Relaxed structures from a DFT study of an O vacancy near the interface of amorphous Al2O3 on amorphous InGaZnO4

They can include metastable forms and reference structures, such as a clean host or a free molecule. Learned potentials proposed many of the starting structures, and made any amorphous part.

A reaction's end (Al52Ga20HIn20O157Zn20, charge +1), relaxed in r2SCAN:
270
Lattice="11 0 0 0 11 0 0 0 25.6374" pbc="T T T"
Ga 8.341 3.802 0.144
O 7.667 9.413 0.312
O 0.295 9.909 0.264
In 2.588 3.876 0.493
Zn 3.561 0.513 0.649
O 5.738 7.155 0.675
Zn 6.945 0.15 0.753
O 9.019 5.503 0.975
In 0.064 6.089 1.031
In 3.604 7.503 1.03
Ga 5.652 5.253 1.055
O 1.431 7.696 1.097
O 5.803 3.197 1.18
O 3.814 5.37 1.282
In 9.441 8.905 1.289
O 3.045 2.145 1.635
Zn 10.865 2.888 1.605
O 3.373 9.793 1.572
O 0.245 1 1.726
O 8.922 3.035 1.77
Zn 1.5 9.631 1.813
O 0.906 4.416 2.139
O 5.792 0.267 2.348
Ga 5.839 2.086 2.584
O 8.775 10.621 2.612
Zn 8.344 5.03 2.7
O 6.386 5.457 2.865
O 4.277 7.669 3.049
Ga 10.407 0.254 3.162
Ga 2.866 1.989 3.437
O 0.508 9.746 3.51
In 4.331 9.866 3.454
O 1.011 6.686 3.576
Zn 8.906 2.644 3.72
Ga 10.668 7.984 3.676
O 7.144 2.011 3.894
O 4.61 2.659 3.884
Ga 1.33 4.845 3.918
Zn 4.974 4.634 4.032
O 2.971 0.333 4.17
Zn 2.806 7.131 4.202
In 5.988 7.239 4.211
O 9.274 4.467 4.305
In 7.439 10.857 4.295
O 1.661 2.988 4.352
O 6.105 9.288 4.373
O 3.187 5.205 4.535
O 10.172 1.396 4.599
H 8.638 6.98 4.644
Zn 1.668 10.157 5.048
O 3.017 8.797 5.113
O 7.839 6.864 5.182
Ga 5.692 2.36 5.523
O 10.422 7.915 5.484
O 6.196 4.164 5.571
Zn 0.133 2.895 5.659
O 0.809 4.884 5.82
O 8.786 10.125 5.76
O 6.508 0.811 5.998
In 8.322 4.811 6.09
O 5.11 6.784 6.095
In 2.752 4.041 6.341
O 4.085 2.317 6.558
Zn 0.258 6.548 6.601
O 0.886 10.7 6.743
In 9.842 0.546 6.813
In 8.748 8.281 6.812
In 3.944 8.269 6.915
O 9.616 2.698 7.022
Zn 2.736 0.896 7.075
O 1.441 2.528 7.174
O 4.139 10.361 7.343
Zn 5.625 5.379 7.394
O 9.414 6.232 7.396
O 1.738 7.646 7.532
In 6.365 10.817 7.782
O 7.375 4.434 7.897
O 6.988 8.787 7.853
Ga 0.873 9.262 7.929
O 3.945 4.507 7.998
O 8.404 0.417 8.399
Ga 4.338 2.718 8.522
O 10.145 8.896 8.478
O 6.002 1.883 8.637
In 8.021 2.562 8.604
In 0.221 3.112 8.792
O 4.152 8.276 9.042
O 3.278 1.173 9.073
Zn 8.526 5.541 9.067
Ga 3.824 10.174 9.243
O 10.881 1.073 9.281
O 5.892 6.106 9.29
O 1.925 9.751 9.391
Zn 2.245 7.483 9.514
O 9.442 3.843 9.675
In 6.266 8.137 9.7
O 5.61 10.398 9.889
Zn 1.583 0.583 9.982
O 1.658 3.928 10.023
Ga 9.983 7.932 10.101
O 8.307 7.097 10.232
In 9.358 0.209 10.414
O 4.5 3.403 10.374
Ga 4.685 5.268 10.366
O 0.472 6.924 10.367
Zn 5.957 1.368 10.561
O 7.901 1.724 10.678
O 3.178 6.368 10.778
Ga 2.842 3.021 11.194
O 9.752 9.371 11.279
O 2.119 1.401 11.607
In 1.187 5.348 11.631
In 9.143 3.023 11.739
O 3.408 9.338 11.792
O 5.411 5.91 12.036
Zn 7.499 6.371 11.991
Ga 4.209 7.491 11.976
O 5.91 8.448 11.976
O 5.16 1.226 12.274
O 10.974 3.652 12.301
Zn 5.024 10.317 12.335
O 10.081 1.002 12.408
O 8.118 4.655 12.458
O 2.801 4.202 12.579
Ga 0.869 1.25 12.921
Ga 9.805 8.96 13.097
O 8.31 7.797 13.243
Ga 2.283 9.119 13.268
Zn 4.345 4.862 13.443
O 0.539 8.285 13.398
O 3.227 7.356 13.495
O 0.528 5.63 13.641
Ga 5.959 2.018 13.684
O 7.83 2.198 13.734
Ga 6.693 8.465 13.799
O 1.504 10.759 13.815
O 5.885 3.822 14.013
Al 0.046 3.999 14.101
Al 7.73 4.103 14.086
O 6.265 10.223 14.056
O 0.752 2.357 14.35
Al 0.634 7.006 14.645
O 9.526 10.012 14.577
In 9.326 1.121 14.802
O 9.403 3.813 14.87
O 7.448 5.622 15.052
O 3.102 9.264 15.062
O 5.719 7.638 15.227
O 4.122 5.714 15.326
Al 3.629 7.536 15.309
O 5.343 1.471 15.379
O 10.204 7.286 15.621
Al 1.924 10.474 15.555
O 1.969 6.789 15.73
Al 6.194 10.948 15.67
O 3.058 3.396 15.762
Al 5.812 5.743 15.841
O 0.678 4.258 15.985
Al 2.453 5.056 16.048
Al 1.387 2.51 16.062
Al 8.641 6.532 16.05
Al 9.831 9.03 16.076
O 7.836 0.338 16.224
O 2.242 0.999 16.278
O 8.172 8.296 16.327
O 0.487 9.704 16.335
Al 4.593 2.788 16.386
O 10.505 1.887 16.529
Al 9.781 3.588 16.688
O 5.728 4.142 16.773
O 5.535 9.777 16.797
Al 6.516 8.254 16.941
O 8.924 5.176 17.193
O 8.052 2.84 17.257
O 3.96 7.689 17.28
O 6.651 6.429 17.375
Al 7.263 4.364 17.627
O 2.753 10.196 17.721
Al 7.892 1.177 17.782
O 2.517 5.217 17.822
O 4.288 1.964 17.904
Al 4.199 9.332 17.855
O 1.544 2.599 18.027
Al 1.013 9.612 18.044
Al 2.64 1.065 18.124
Al 2.735 6.884 18.315
O 10.327 3.543 18.49
O 1.382 7.971 18.526
O 10.185 9.12 18.491
Al 10.88 1.805 18.616
O 6.476 0.558 18.652
Al 1.174 4.314 18.651
O 6.76 8.535 18.719
O 0.87 0.225 18.809
O 9.311 0.837 18.766
O 0.141 5.763 18.896
Al 9.469 5.075 19.213
Al 7.222 6.821 19.153
Al 10.716 7.465 19.245
O 7.466 4.788 19.333
O 8.963 6.867 19.315
Al 5.107 1.545 19.451
O 4.576 9.38 19.644
Al 9.49 10.309 19.629
Al 6.396 10.004 19.799
O 3.367 0.912 19.883
O 3.474 6.754 19.927
O 1.923 4.241 20.329
O 0.464 1.934 20.42
O 5.975 2.859 20.412
O 5.97 6.438 20.366
O 8.012 10.18 20.509
Al 0.981 0.216 20.698
Al 4.851 7.797 20.737
Al 6.162 4.674 20.785
O 2.087 9.781 20.838
O 5.611 0.402 20.911
O 9.765 4.717 20.935
O 0.134 7.513 20.968
Al 3.764 10.495 20.952
Al 2.969 5.49 21.053
O 10.462 10.369 21.055
Al 1.324 3.001 21.459
O 6.199 8.827 21.486
Al 6.588 1.753 21.745
O 4.398 4.595 21.652
Al 0.062 5.812 21.784
Al 1.683 8.187 21.757
O 3.632 8.256 22.005
O 1.834 6.295 22.133
Al 7.635 9.596 22.128
O 8.254 2.324 22.245
O 7.196 4.851 22.3
Al 8.89 4.181 22.397
O 1.012 0.486 22.513
O 2.714 2.458 22.494
O 0.448 3.975 22.599
Al 10.631 10.231 22.842
O 3.894 10.933 22.774
Al 4.161 3.371 22.919
O 9.82 5.994 23.048
O 9.092 9.058 22.966
O 7.119 0.11 23.09
O 5.626 2.373 23.121
Al 2.476 0.856 23.307
O 0.801 8.88 23.257
O 5.047 6.456 23.624
Al 4.189 7.941 23.63
Al 6.599 5.768 23.704
Al 5.396 10.836 23.736
Al 8.482 1.381 23.767
Al 9.312 7.47 23.777
O 9.965 0.461 24.138
O 9.318 3.683 24.172
O 7.613 7.155 24.203
Al 0.106 3.898 24.284
O 5.437 9.132 24.265
O 4.085 3.443 24.687
O 2.864 8.104 24.748
O 2.124 0.569 24.969
Al 5.733 2.612 25.04
Al 1.063 8.438 24.995
O 6.69 4.599 25.096
O 1.088 5.072 25.145
O 5.24 0.786 25.237
O 7.549 1.946 25.194
O 10.336 7.655 25.216
Al 6.615 8.201 25.238
O 0.47 2.543 25.341
Al 0.387 0.717 25.493

A reaction's end (Al52Ga20HIn20O157Zn20, charge +1), relaxed in HSE06:
270
Lattice="11 0 0 0 11 0 0 0 25.6374" pbc="T T T"
Ga 8.207 3.575 0.012
O 7.593 9.398 0.128
O 0.252 9.838 0.272
In 2.662 3.954 0.494
Zn 3.428 0.496 0.695
O 5.739 7.237 0.688
Zn 6.644 10.873 0.77
In 9.37 8.841 1.016
O 5.79 3.127 1.088
Ga 5.752 5.354 1.105
In 3.624 7.533 1.072
O 1.429 7.661 1.115
In 0.077 6.087 1.172
O 3.895 5.402 1.263
Zn 0.007 2.934 1.497
O 9.178 3.699 1.522
O 0.051 1.015 1.615
O 2.943 2.194 1.641
O 3.301 9.759 1.602
O 9.289 6.873 1.808
Zn 1.428 9.512 1.862
O 0.976 4.477 2.232
O 5.634 0.225 2.343
Ga 5.855 2.055 2.525
O 8.82 10.296 2.484
O 6.414 5.529 2.894
Ga 10.313 0.196 3.058
O 4.285 7.679 3.109
Zn 8.461 5.949 3.272
O 7.441 1.82 3.375
Zn 8.91 2.95 3.416
Ga 2.861 2.081 3.466
In 4.257 9.858 3.497
O 0.486 9.769 3.557
O 0.996 6.796 3.781
H 9.351 8.014 3.832
O 4.675 2.643 3.853
Zn 5.031 4.654 4.029
Ga 1.352 4.921 4.008
O 2.952 0.393 4.092
In 7.423 10.826 4.111
O 9.37 4.54 4.329
Zn 2.86 7.143 4.303
Ga 10.802 8.116 4.289
O 10.115 1.435 4.395
In 5.979 7.3 4.362
O 6.042 9.346 4.409
O 1.67 3.041 4.458
O 3.224 5.2 4.568
O 7.824 6.768 5.137
Zn 1.69 10.332 5.071
O 2.955 8.866 5.161
O 6.207 4.078 5.535
O 8.746 10.047 5.55
Ga 5.533 2.364 5.607
Zn 0.046 3.092 5.712
O 6.546 0.894 5.812
O 0.86 4.991 5.901
In 8.284 4.806 6.068
O 10.809 8.317 6.139
O 5.01 6.831 6.176
In 9.722 0.642 6.395
In 2.735 4.073 6.411
O 3.969 2.288 6.599
In 8.661 8.194 6.629
O 0.838 10.862 6.744
O 9.422 2.753 6.773
Zn 0.319 6.529 6.902
In 3.852 8.317 6.985
Zn 2.513 1.015 7.249
O 1.314 2.672 7.284
O 4.221 10.408 7.288
O 9.416 6.281 7.392
Zn 5.629 5.467 7.471
In 6.384 10.835 7.603
O 1.806 7.66 7.691
O 7.082 8.84 7.836
Ga 0.749 9.253 7.774
O 7.359 4.494 7.896
O 4.001 4.484 7.988
O 8.465 0.485 8.096
In 8.073 2.588 8.509
O 6.063 1.893 8.576
Ga 4.399 2.736 8.585
O 10.141 9.112 8.738
In 0.301 3.113 9.044
O 3.302 1.21 9.123
Zn 8.544 5.563 9.064
O 4.209 8.38 9.081
O 1.964 9.815 9.247
Ga 3.898 10.273 9.156
O 5.899 6.182 9.341
O 9.434 3.814 9.612
O 10.968 1.168 9.65
Zn 2.272 7.71 9.652
In 6.296 8.209 9.688
O 5.713 10.431 9.775
In 9.389 10.919 9.931
O 1.796 3.989 10.076
Zn 1.652 0.457 10.199
Ga 10.011 7.956 10.236
O 8.35 7.098 10.268
O 4.568 3.459 10.391
Ga 4.722 5.325 10.438
Zn 6.15 1.243 10.532
O 0.517 6.98 10.457
O 8.095 1.505 10.557
O 3.231 6.464 10.809
Ga 2.935 3.032 11.246
O 9.752 9.434 11.374
O 2.178 1.446 11.729
In 1.3 5.41 11.654
In 9.166 2.821 11.759
O 3.367 9.386 11.867
Zn 7.57 6.294 12.004
Ga 4.241 7.556 12.015
O 5.895 8.53 11.966
O 5.466 5.971 12.082
O 5.264 1.249 12.227
O 10.933 3.756 12.155
O 8.131 4.527 12.41
Zn 4.981 10.365 12.421
O 2.894 4.274 12.562
O 10.153 1.158 12.85
Ga 0.977 1.315 13.108
O 8.306 7.776 13.242
Ga 9.801 8.964 13.169
Ga 2.281 9.123 13.355
Zn 4.39 4.931 13.485
O 3.267 7.369 13.535
O 0.549 8.279 13.461
Ga 5.96 2.051 13.69
O 0.635 5.608 13.699
O 7.814 2.204 13.789
Ga 6.697 8.464 13.779
Al 0.005 4.008 13.911
O 1.543 10.778 13.925
O 5.899 3.847 14.037
Al 7.767 4.079 14.078
O 6.249 10.213 14.072
O 1.024 2.647 14.344
Al 0.662 6.991 14.7
O 9.506 9.937 14.674
In 9.309 1.056 14.823
O 9.484 3.881 14.845
O 7.481 5.596 15.054
O 3.138 9.258 15.111
O 5.753 7.631 15.229
Al 3.668 7.533 15.342
O 5.321 1.466 15.364
O 4.153 5.724 15.372
O 10.225 7.243 15.665
Al 1.974 10.463 15.655
Al 6.183 10.948 15.671
O 3.087 3.429 15.846
Al 5.85 5.707 15.848
O 2.002 6.791 15.781
Al 1.413 2.558 16.104
Al 2.498 5.075 16.126
Al 8.655 6.501 16.071
O 7.813 0.328 16.23
Al 9.856 8.978 16.163
O 2.257 1.03 16.297
O 10.542 1.891 16.426
Al 4.612 2.779 16.403
O 0.716 4.284 16.375
O 8.195 8.244 16.385
O 0.521 9.666 16.363
Al 9.857 3.593 16.672
O 5.76 4.112 16.78
O 5.554 9.773 16.808
Al 6.519 8.228 16.938
O 8.082 2.812 17.232
O 8.927 5.146 17.211
O 3.988 7.699 17.301
O 6.651 6.403 17.378
Al 7.292 4.32 17.623
O 2.757 10.195 17.696
Al 7.902 1.166 17.775
O 4.311 1.939 17.911
O 2.607 5.234 17.89
Al 4.215 9.34 17.851
Al 2.654 1.068 18.13
O 1.548 2.547 18.094
Al 1.025 9.588 18.063
Al 2.763 6.901 18.332
O 10.17 9.076 18.445
O 10.301 3.49 18.506
Al 1.136 4.325 18.484
O 1.392 7.961 18.56
O 6.494 0.552 18.669
O 9.334 0.804 18.731
Al 10.899 1.793 18.669
O 6.733 8.501 18.725
O 0.864 0.185 18.833
O 0.11 5.751 18.843
Al 7.214 6.787 19.144
Al 9.465 5.038 19.198
Al 10.704 7.429 19.232
O 7.45 4.753 19.332
O 8.949 6.833 19.341
Al 5.113 1.518 19.449
O 4.569 9.379 19.64
Al 9.497 10.278 19.593
Al 6.395 9.984 19.787
O 3.378 0.89 19.874
O 3.49 6.761 19.942
O 1.853 4.264 20.29
O 5.95 2.843 20.419
O 5.977 6.414 20.381
O 0.444 1.888 20.457
O 8.019 10.153 20.478
Al 0.969 0.178 20.703
Al 4.856 7.781 20.727
Al 6.154 4.653 20.774
O 2.086 9.753 20.832
O 5.616 0.382 20.918
O 9.776 4.644 20.908
O 0.146 7.465 20.948
Al 3.748 10.476 20.933
Al 2.95 5.464 21.008
O 10.461 10.306 21.022
Al 1.301 3.018 21.421
O 6.196 8.812 21.464
O 4.372 4.572 21.643
Al 6.568 1.745 21.726
Al 0.086 5.754 21.735
Al 1.688 8.147 21.733
O 3.632 8.226 22.001
O 1.849 6.273 22.123
Al 7.638 9.558 22.085
O 8.226 2.267 22.251
O 7.175 4.793 22.309
Al 8.893 4.181 22.38
O 0.973 0.426 22.517
O 2.673 2.424 22.468
O 0.475 3.991 22.606
O 3.845 10.922 22.739
Al 10.63 10.168 22.807
Al 4.128 3.325 22.876
O 9.099 9.026 22.906
O 9.799 5.963 22.954
O 7.096 0.034 23.084
O 5.572 2.291 23.115
O 0.81 8.836 23.237
Al 2.426 0.829 23.297
Al 4.145 7.882 23.622
Al 8.417 1.24 23.71
Al 6.632 5.745 23.703
O 5.091 6.454 23.68
Al 9.341 7.44 23.678
Al 5.347 10.791 23.663
O 9.915 0.375 24.114
O 9.3 3.749 24.145
O 7.641 7.152 24.131
O 5.364 9.105 24.206
Al 0.083 3.883 24.278
O 4.061 3.406 24.649
O 2.847 8.021 24.765
O 2.072 0.495 24.955
Al 5.614 2.461 25.021
Al 1.062 8.374 24.976
O 7.49 1.915 25.103
O 10.363 7.59 25.112
Al 6.556 8.15 25.108
O 5.155 0.686 25.214
O 0.443 2.476 25.236
O 6.81 4.762 25.209
O 1.009 5.018 25.256
Al 0.318 0.666 25.44

A reaction's end (Al52Ga20HIn20O157Zn20, charge +1), relaxed in HSE06:
270
Lattice="11 0 0 0 11 0 0 0 25.6374" pbc="T T T"
Ga 8.394 3.884 0.236
H 9.354 6.727 0.186
O 0.212 9.826 0.2
O 7.652 9.473 0.318
In 2.693 3.904 0.509
O 5.771 7.248 0.64
Zn 3.548 0.497 0.677
Zn 6.953 0.203 0.791
O 1.459 7.721 0.95
In 3.684 7.597 1.031
O 5.779 3.22 1.141
Ga 5.704 5.335 1.063
O 3.854 5.459 1.23
O 9.17 5.57 1.202
In 0.285 6.05 1.28
In 9.348 8.963 1.406
Zn 10.995 2.824 1.543
O 3.042 2.148 1.645
O 9.071 2.904 1.617
O 3.287 9.785 1.613
O 0.293 0.896 1.683
Zn 1.399 9.705 1.823
O 1.054 4.301 2.196
O 5.687 0.313 2.303
Ga 5.766 2.125 2.559
O 8.709 10.717 2.578
O 6.367 5.534 2.842
Zn 8.38 5.657 3.02
O 4.311 7.709 3.067
Ga 10.351 0.323 3.15
O 0.895 6.653 3.429
Ga 2.857 2.001 3.461
Zn 8.831 2.796 3.543
O 0.407 9.776 3.499
In 4.276 9.897 3.479
O 7.108 2.051 3.826
Ga 10.55 8.004 3.76
O 4.582 2.708 3.881
Zn 4.961 4.714 4.003
Ga 1.331 4.817 3.977
Zn 2.77 7.134 4.124
O 2.911 0.336 4.174
O 9.306 4.48 4.302
In 6.032 7.359 4.291
In 7.416 10.949 4.295
O 1.69 2.978 4.441
O 6.048 9.42 4.412
O 10.098 1.492 4.526
O 3.155 5.244 4.529
O 7.959 6.89 4.851
Zn 1.583 10.128 5.039
O 2.937 8.772 5.084
Ga 5.705 2.424 5.509
O 6.158 4.231 5.522
O 10.62 8.049 5.566
Zn 0.086 2.905 5.678
O 8.798 10.133 5.661
O 0.821 4.913 5.837
O 6.62 0.939 6.035
In 8.226 5.023 5.955
O 5.108 6.835 6.111
In 2.751 4.02 6.347
O 4.121 2.322 6.556
Zn 0.276 6.565 6.649
In 8.744 8.251 6.624
In 9.82 0.502 6.787
O 0.87 10.72 6.751
In 3.88 8.274 6.892
Zn 2.742 0.918 7.064
O 9.715 2.582 7.109
O 1.468 2.543 7.194
O 9.378 6.292 7.316
O 4.164 10.364 7.271
Zn 5.615 5.388 7.391
O 1.761 7.66 7.564
In 6.419 10.823 7.744
O 7.418 4.439 7.785
O 7.047 8.798 7.772
Ga 0.864 9.271 7.921
O 3.953 4.496 7.972
O 8.438 0.414 8.405
In 8.048 2.575 8.55
Ga 4.368 2.72 8.528
O 10.149 8.89 8.45
O 6.039 1.908 8.655
In 0.229 3.05 8.814
Zn 8.533 5.547 8.992
O 4.196 8.3 9
O 3.319 1.153 9.064
Ga 3.879 10.194 9.158
O 5.904 6.094 9.284
O 10.945 1.066 9.434
O 1.976 9.743 9.357
O 9.436 3.854 9.642
Zn 2.248 7.551 9.55
In 6.289 8.134 9.607
O 5.666 10.386 9.809
O 1.628 3.934 10.032
Zn 1.662 0.534 10.054
Ga 9.97 7.95 10.065
O 8.305 7.096 10.193
In 9.377 0.22 10.443
O 4.471 3.432 10.36
Ga 4.682 5.29 10.376
O 0.46 6.95 10.387
Zn 6.021 1.321 10.553
O 7.953 1.728 10.673
O 3.196 6.418 10.774
Ga 2.825 3.05 11.194
O 9.743 9.374 11.276
In 1.171 5.364 11.623
O 2.144 1.425 11.656
In 9.146 3.061 11.713
O 3.39 9.35 11.849
O 5.412 5.925 12.034
Zn 7.496 6.366 11.957
Ga 4.214 7.515 11.988
O 5.897 8.465 11.975
O 5.22 1.216 12.269
O 10.949 3.692 12.297
Zn 5.001 10.322 12.389
O 10.085 1.027 12.512
O 2.805 4.256 12.548
O 8.095 4.647 12.461
Ga 0.891 1.252 12.968
Ga 9.796 8.929 13.083
O 8.291 7.788 13.228
Ga 2.277 9.112 13.317
Zn 4.343 4.886 13.444
O 0.534 8.278 13.423
O 3.248 7.357 13.521
Ga 5.95 2.031 13.701
O 0.566 5.624 13.653
O 7.81 2.208 13.771
Ga 6.675 8.452 13.789
O 1.497 10.754 13.867
O 5.872 3.832 14.033
Al 0.05 4.006 14.095
Al 7.732 4.095 14.093
O 6.247 10.202 14.084
O 0.847 2.425 14.339
O 9.504 9.988 14.555
Al 0.639 6.992 14.659
In 9.303 1.099 14.772
O 9.416 3.833 14.866
O 7.449 5.598 15.078
O 3.074 9.24 15.108
O 5.728 7.618 15.24
Al 3.624 7.515 15.329
O 5.333 1.464 15.391
O 4.117 5.701 15.354
O 10.19 7.265 15.606
Al 1.902 10.455 15.609
Al 6.188 10.941 15.685
O 3.056 3.388 15.809
O 1.963 6.772 15.756
Al 5.811 5.711 15.851
O 0.669 4.255 16.035
Al 9.814 9.006 16.024
Al 1.38 2.508 16.072
Al 2.444 5.042 16.077
Al 8.636 6.51 16.07
O 7.832 0.33 16.223
O 2.221 0.991 16.307
Al 4.59 2.773 16.412
O 8.179 8.275 16.354
O 0.444 9.689 16.368
O 10.497 1.88 16.481
Al 9.796 3.582 16.682
O 5.731 4.12 16.798
O 5.53 9.763 16.807
Al 6.507 8.229 16.939
O 8.937 5.165 17.213
O 8.064 2.833 17.259
O 3.954 7.673 17.29
O 6.658 6.403 17.384
Al 7.277 4.354 17.63
O 2.719 10.174 17.721
Al 7.902 1.171 17.775
O 2.501 5.205 17.849
Al 4.176 9.322 17.837
O 4.279 1.94 17.926
Al 2.626 1.05 18.141
O 1.528 2.58 18.058
Al 0.977 9.59 18.075
Al 2.723 6.873 18.317
O 10.324 3.526 18.51
O 1.369 7.948 18.547
O 6.483 0.552 18.65
O 10.195 9.101 18.571
Al 10.884 1.799 18.652
Al 1.161 4.298 18.667
O 6.739 8.503 18.721
O 0.861 0.211 18.843
O 9.318 0.832 18.768
O 0.134 5.74 18.962
Al 7.221 6.797 19.154
O 7.471 4.762 19.345
Al 9.461 5.051 19.25
O 8.956 6.841 19.345
Al 10.704 7.448 19.28
Al 5.107 1.517 19.461
O 4.559 9.37 19.623
Al 9.492 10.313 19.646
Al 6.388 9.988 19.777
O 3.36 0.88 19.894
O 3.479 6.732 19.922
O 5.985 2.833 20.427
O 1.921 4.224 20.35
O 5.971 6.408 20.369
O 0.467 1.922 20.466
O 8.001 10.178 20.494
Al 0.972 0.202 20.724
Al 4.854 7.781 20.691
Al 6.17 4.65 20.796
O 5.612 0.379 20.907
O 2.061 9.756 20.864
Al 3.748 10.455 20.949
O 9.748 4.702 20.986
O 0.124 7.505 21
Al 2.978 5.473 21.052
O 10.442 10.382 21.082
O 6.195 8.81 21.444
Al 1.316 3.007 21.492
O 4.396 4.56 21.65
Al 6.605 1.727 21.744
Al 0.064 5.801 21.804
Al 1.679 8.153 21.754
O 3.645 8.261 21.97
O 1.849 6.292 22.128
Al 7.602 9.604 22.105
O 8.253 2.341 22.293
O 7.178 4.833 22.337
Al 8.874 4.168 22.448
O 1.003 0.43 22.549
O 2.689 2.436 22.538
O 0.465 4.003 22.638
O 3.875 10.924 22.755
Al 4.165 3.332 22.906
O 9.07 9.097 22.95
Al 10.607 10.222 22.855
O 7.122 0.132 23.047
O 5.6 2.294 23.116
O 9.849 6.047 23.072
Al 2.464 0.823 23.326
O 0.742 8.798 23.31
O 5.021 6.446 23.621
Al 4.279 7.985 23.569
Al 6.582 5.786 23.716
Al 9.257 7.515 23.705
Al 5.389 10.901 23.691
Al 8.446 1.357 23.786
O 9.936 0.45 24.136
O 7.553 7.224 24.087
O 9.332 3.763 24.239
O 5.512 9.185 24.165
Al 0.127 3.896 24.327
O 4.131 3.458 24.668
O 3.024 8.262 24.735
O 2.103 0.413 24.97
Al 1.307 8.614 24.985
Al 5.716 2.548 25.053
O 5.183 0.772 25.222
O 7.499 1.925 25.181
O 6.81 4.747 25.192
Al 6.641 8.279 25.19
O 0.522 2.474 25.27
O 1.088 5.033 25.256
Al 0.356 0.667 25.45
O 9.84 7.52 25.413
